Relaxed structures: InSe on PtSe2

In the stack, the two sheets are strained by up to about 3% to share a cell.

The stack (In14Pt9Se32), relaxed in r2SCAN+rVV10:
55
Lattice="10.8426 0 0 -5.4213 9.39 0 0 0 25.4614" pbc="T T F"
Se 0 2.082 6.959
Se 3.606 2.082 6.954
Se 7.233 2.083 6.956
Se -1.801 5.213 6.96
Se 1.805 5.221 6.959
Se 5.423 5.22 6.953
Se -3.622 8.344 6.958
Se -0.003 8.347 6.961
Se 3.613 8.356 6.958
Pt 7.227 0.001 8.329
Pt 10.841 0 8.331
Pt -1.804 3.125 8.328
Pt 1.804 3.131 8.324
Pt 5.419 3.128 8.312
Pt -3.613 6.258 8.325
Pt 0 6.262 8.334
Pt 3.616 6.266 8.321
Pt -1.814 9.388 8.327
Se 5.407 1.043 9.686
Se 9.031 1.04 9.703
Se 1.803 1.05 9.697
Se 0.001 4.178 9.7
Se 3.618 4.181 9.673
Se 7.226 4.162 9.683
Se -1.808 7.301 9.702
Se 1.81 7.306 9.699
Se 5.431 7.298 9.693
Se -0.463 2.407 13.149
Se 6.515 1.066 13.164
Se 3.406 3.739 13.182
Se 7.281 5.1 13.168
Se 0.307 6.429 13.151
Se 4.175 7.774 13.156
Se -2.784 9.108 13.153
In 0.312 0.171 14.389
In 4.186 1.503 14.397
In 8.06 2.855 14.394
In 1.078 4.195 14.395
In 4.957 5.541 14.396
In -2.008 6.881 14.396
In 1.859 8.216 14.394
In 0.312 0.17 17.192
In 4.185 1.509 17.193
In 8.058 2.854 17.193
In 1.084 4.195 17.193
In 4.958 5.536 17.194
In -2.01 6.878 17.192
In 1.859 8.218 17.192
Se 6.508 1.064 18.425
Se -0.464 2.404 18.425
Se 3.408 3.746 18.423
Se 7.28 5.089 18.425
Se 0.311 6.429 18.427
Se 4.183 7.772 18.425
Se -2.788 9.112 18.426
